Relaxed structures: P63mc CdS(10-10) on P-3m1 La2O3(01-11)

4 cells of CdS(10-10) on 4 of La2O3(01-11), with [1-21-3] along [2-1-10]; the film is strained by +1.4% and −3.9% in the plane and +1.7% along its normal. The learned potential PET-MAD placed the film on the substrate, for up to three pairs of terminations. DFT then relaxed up to 6 Å on each side of the interface, with the rest of the substrate held and the rest of the film rigid, and the same atoms of each slab alone.

The interface (48 Cd, 56 La, 84 O and 48 S atoms), relaxed in r2SCAN+rVV10:
236
Lattice="-7.8482 0 0 0 -13.9259 0 0 0 56" pbc="T T F"
O -5.888 -7.96 7.431
O -1.964 -7.96 7.431
O -3.926 -0.997 7.431
O -0.002 -0.997 7.431
La -3.929 -9.09 8.016
La -0.005 -9.09 8.016
La -5.891 -2.127 8.016
La -1.967 -2.127 8.016
O -5.881 -11.095 8.441
O -1.957 -11.095 8.441
O -7.843 -4.132 8.441
O -3.919 -4.132 8.441
La -3.926 -12.879 8.575
La -0.002 -12.879 8.575
La -5.888 -5.916 8.575
La -1.964 -5.916 8.575
O -3.924 -7.021 9.221
O 0 -7.021 9.221
O -5.886 -0.058 9.221
O -1.962 -0.058 9.221
O -7.847 -9.581 10.289
O -3.923 -9.581 10.289
O -5.885 -2.618 10.289
O -1.961 -2.618 10.289
La -5.887 -10.744 10.912
La -1.963 -10.744 10.912
La -3.925 -3.781 10.912
La -0.001 -3.781 10.912
O -3.925 -12.62 11.12
O -0.001 -12.62 11.12
O -5.888 -5.657 11.12
O -1.963 -5.657 11.12
La -3.924 -7.492 11.502
La 0 -7.492 11.502
La -5.886 -0.529 11.502
La -1.962 -0.529 11.502
O -5.884 -8.613 12.144
O -1.96 -8.613 12.144
O -7.846 -1.65 12.144
O -3.922 -1.65 12.144
O -5.886 -11.273 13.239
O -1.962 -11.273 13.239
O -3.924 -4.31 13.239
O 0 -4.31 13.239
La -3.924 -12.4 13.906
La 0 -12.4 13.906
La -5.886 -5.437 13.906
La -1.962 -5.437 13.906
O -3.924 -7.291 14.167
O 0 -7.291 14.167
O -5.886 -0.328 14.167
O -1.962 -0.328 14.167
La -5.886 -9.145 14.428
La -1.962 -9.145 14.428
La -3.924 -2.182 14.428
La 0 -2.182 14.428
O -3.924 -10.273 15.096
O 0 -10.273 15.096
O -5.886 -3.31 15.096
O -1.962 -3.31 15.096
O -3.924 -12.932 16.205
O 0 -12.932 16.205
O -5.886 -5.969 16.205
O -1.962 -5.969 16.205
La -3.924 -7.096 16.872
La 0 -7.096 16.872
La -5.886 -0.133 16.872
La -1.962 -0.133 16.872
O -5.886 -8.95 17.133
O -1.962 -8.95 17.133
O -3.924 -1.987 17.133
O 0 -1.987 17.133
La -3.924 -10.804 17.395
La 0 -10.804 17.395
La -5.886 -3.841 17.395
La -1.962 -3.841 17.395
O -5.886 -11.931 18.062
O -1.962 -11.931 18.062
O -3.924 -4.968 18.062
O 0 -4.968 18.062
O -3.924 -7.627 19.171
O 0 -7.627 19.171
O -5.886 -0.664 19.171
O -1.962 -0.664 19.171
La -5.886 -8.755 19.838
La -1.962 -8.755 19.838
La -3.924 -1.792 19.838
La 0 -1.792 19.838
O -3.924 -10.609 20.099
O 0 -10.609 20.099
O -5.886 -3.646 20.099
O -1.962 -3.646 20.099
La -5.886 -12.462 20.361
La -1.962 -12.462 20.361
La -3.924 -5.5 20.361
La 0 -5.5 20.361
O -3.924 -13.59 21.028
O 0 -13.59 21.028
O -5.886 -6.627 21.028
O -1.962 -6.627 21.028
O -5.885 -9.332 22.129
O -1.951 -9.309 22.132
O -3.916 -2.31 22.13
O -0.016 -2.335 22.161
La -3.91 -10.447 22.822
La -0.012 -10.432 22.814
La -1.964 -3.45 22.846
La -5.885 -3.44 22.81
O -2.009 -12.342 23.036
O -7.786 -5.353 23.141
O -5.965 -12.242 23.177
O -3.855 -5.261 23.17
La -5.865 -7.194 23.337
La -3.915 -0.177 23.283
La -1.931 -7.177 23.363
La -0.054 -0.183 23.368
O -3.888 -8.369 24.006
O -7.826 -8.346 24.038
O -5.853 -1.293 24.011
O -2.049 -1.322 24.074
O -3.907 -11.067 25.088
O -0.275 -10.954 25.134
O -1.738 -4.005 25.121
O -5.879 -3.935 25.073
O -5.704 -6.783 25.749
O -0.071 -13.923 25.822
La -6.019 -12.021 25.771
La -7.707 -5.195 25.767
La -3.859 -5 25.754
O -1.855 -6.908 25.894
La -2.052 -12.085 25.95
La -0.164 -8.871 26.311
La -4.088 -8.749 26.268
La -5.811 -1.826 26.26
La -1.717 -1.948 26.354
O -4.357 -13.626 26.574
O -5.97 -9.926 26.643
O -3.811 -2.818 26.564
O -2.191 -9.944 27.07
O -7.656 -3.179 27.142
Cd -4.342 -13.723 28.785
S -0.221 -11.822 28.752
S -4.592 -4.753 28.841
S -6.644 -7.986 28.964
Cd -6.785 -3.477 29.122
Cd -2.274 -10.449 29.202
S -2.277 -1.142 29.152
Cd -0.785 -6.852 29.763
Cd -6.563 -10.273 30.035
S -4.358 -11.564 30.116
Cd -3.082 -3.263 30.143
S -6.164 -1.178 30.055
Cd -4.839 -6.761 30.249
Cd -0.478 -13.785 30.291
S -2.727 -8.22 30.337
S -0.796 -4.514 30.407
Cd -3.723 -12.025 32.546
S -7.382 -9.875 32.482
S -1.522 -13.326 32.57
S -5.514 -6.351 32.628
S -3.547 -2.883 32.615
Cd -5.69 -1.551 32.551
Cd -1.702 -8.584 32.676
Cd -7.645 -5.03 32.667
Cd -7.657 -12.021 33.838
Cd -5.695 -8.539 33.838
Cd -3.733 -5.058 33.838
Cd -1.77 -1.577 33.838
S -5.473 -13.318 33.866
S -3.511 -9.837 33.866
S -1.549 -6.356 33.866
S -7.435 -2.874 33.866
Cd -4.71 -13.757 36.241
S -0.57 -11.582 36.214
Cd -2.748 -10.276 36.241
S -6.456 -8.101 36.214
Cd -0.786 -6.794 36.241
S -4.494 -4.619 36.214
Cd -6.672 -3.313 36.241
S -2.532 -1.138 36.214
Cd -0.789 -13.762 37.491
S -4.492 -11.578 37.519
Cd -6.676 -10.28 37.491
S -2.53 -8.096 37.519
Cd -4.714 -6.799 37.491
S -0.568 -4.615 37.519
Cd -2.752 -3.317 37.491
S -6.454 -1.133 37.519
S -1.551 -13.323 39.867
Cd -3.729 -12.016 39.894
S -7.437 -9.842 39.867
Cd -1.767 -8.535 39.894
S -5.475 -6.36 39.867
Cd -7.653 -5.054 39.894
S -3.513 -2.879 39.867
Cd -5.691 -1.572 39.894
Cd -7.657 -12.021 41.144
Cd -5.695 -8.539 41.144
Cd -3.733 -5.058 41.144
Cd -1.77 -1.577 41.144
S -5.473 -13.318 41.172
S -3.511 -9.837 41.172
S -1.549 -6.356 41.172
S -7.435 -2.874 41.172
Cd -4.71 -13.757 43.547
S -0.57 -11.582 43.52
Cd -2.748 -10.276 43.547
S -6.456 -8.101 43.52
Cd -0.786 -6.794 43.547
S -4.494 -4.619 43.52
Cd -6.672 -3.313 43.547
S -2.532 -1.138 43.52
Cd -0.728 -13.787 44.72
Cd -6.614 -10.306 44.72
Cd -4.652 -6.824 44.72
Cd -2.69 -3.343 44.72
S -4.445 -11.611 44.861
S -2.483 -8.13 44.861
S -0.521 -4.648 44.861
S -6.407 -1.167 44.861
S -1.482 -13.359 47.121
S -7.369 -9.877 47.121
S -5.407 -6.396 47.121
S -3.445 -2.915 47.121
Cd -3.688 -12.021 47.315
Cd -1.726 -8.54 47.315
Cd -7.613 -5.058 47.315
Cd -5.651 -1.577 47.315
Cd -7.22 -12.254 47.824
Cd -5.258 -8.772 47.824
Cd -3.296 -5.291 47.824
Cd -1.333 -1.809 47.824
S -5.287 -13.416 48.638
S -3.325 -9.935 48.638
S -1.363 -6.453 48.638
S -7.249 -2.972 48.638

The strained slab of P63mc CdS(10-10) alone (48 Cd and 48 S atoms), relaxed in r2SCAN+rVV10:
96
Lattice="-7.8482 0 0 0 -13.9259 0 0 0 33.6" pbc="T T F"
S -0.383 -11.6 6.858
S -6.269 -8.118 6.858
S -4.307 -4.637 6.858
S -2.345 -1.155 6.858
Cd -4.277 -13.916 7.668
Cd -2.314 -10.434 7.668
Cd -0.352 -6.953 7.668
Cd -6.239 -3.471 7.668
Cd -0.747 -13.685 8.177
Cd -6.633 -10.203 8.177
Cd -4.671 -6.722 8.177
Cd -2.709 -3.24 8.177
S -4.428 -11.538 8.372
S -2.466 -8.057 8.372
S -0.504 -4.575 8.372
S -6.39 -1.094 8.372
S -1.509 -13.278 10.629
S -7.395 -9.797 10.629
S -5.433 -6.316 10.629
S -3.471 -2.834 10.629
Cd -3.672 -11.966 10.769
Cd -1.71 -8.485 10.769
Cd -7.596 -5.003 10.769
Cd -5.634 -1.522 10.769
Cd -7.658 -11.946 11.942
Cd -5.696 -8.464 11.942
Cd -3.734 -4.983 11.942
Cd -1.772 -1.501 11.942
S -5.474 -13.243 11.969
S -3.512 -9.762 11.969
S -1.55 -6.28 11.969
S -7.436 -2.799 11.969
Cd -4.712 -13.682 14.345
S -0.571 -11.507 14.318
Cd -2.749 -10.2 14.345
S -6.457 -8.025 14.318
Cd -0.787 -6.719 14.345
S -4.495 -4.544 14.318
Cd -6.674 -3.238 14.345
S -2.533 -1.063 14.318
Cd -0.791 -13.686 15.595
S -4.493 -11.502 15.622
Cd -6.677 -10.205 15.595
S -2.531 -8.021 15.622
Cd -4.715 -6.723 15.595
S -0.569 -4.54 15.622
Cd -2.753 -3.242 15.595
S -6.455 -1.058 15.622
S -1.552 -13.248 17.971
Cd -3.731 -11.941 17.998
S -7.438 -9.766 17.971
Cd -1.768 -8.46 17.998
S -5.476 -6.285 17.971
Cd -7.655 -4.978 17.998
S -3.514 -2.803 17.971
Cd -5.692 -1.497 17.998
Cd -7.658 -11.946 19.248
Cd -5.696 -8.464 19.248
Cd -3.734 -4.983 19.248
Cd -1.772 -1.501 19.248
S -5.474 -13.243 19.275
S -3.512 -9.762 19.275
S -1.55 -6.28 19.275
S -7.436 -2.799 19.275
S -0.571 -11.507 21.624
S -6.457 -8.025 21.624
S -4.495 -4.544 21.624
S -2.533 -1.063 21.624
Cd -4.712 -13.682 21.651
Cd -2.749 -10.2 21.651
Cd -0.787 -6.719 21.651
Cd -6.674 -3.238 21.651
Cd -0.729 -13.712 22.824
Cd -6.615 -10.231 22.824
Cd -4.653 -6.749 22.824
Cd -2.691 -3.268 22.824
S -4.447 -11.536 22.965
S -2.485 -8.055 22.965
S -0.522 -4.573 22.965
S -6.409 -1.092 22.965
S -1.484 -13.284 25.225
S -7.37 -9.802 25.225
S -5.408 -6.321 25.225
S -3.446 -2.839 25.225
Cd -3.69 -11.946 25.419
Cd -1.728 -8.464 25.419
Cd -7.614 -4.983 25.419
Cd -5.652 -1.501 25.419
Cd -7.221 -12.178 25.927
Cd -5.259 -8.697 25.927
Cd -3.297 -5.215 25.927
Cd -1.335 -1.734 25.927
S -5.288 -13.341 26.742
S -3.326 -9.859 26.742
S -1.364 -6.378 26.742
S -7.25 -2.896 26.742
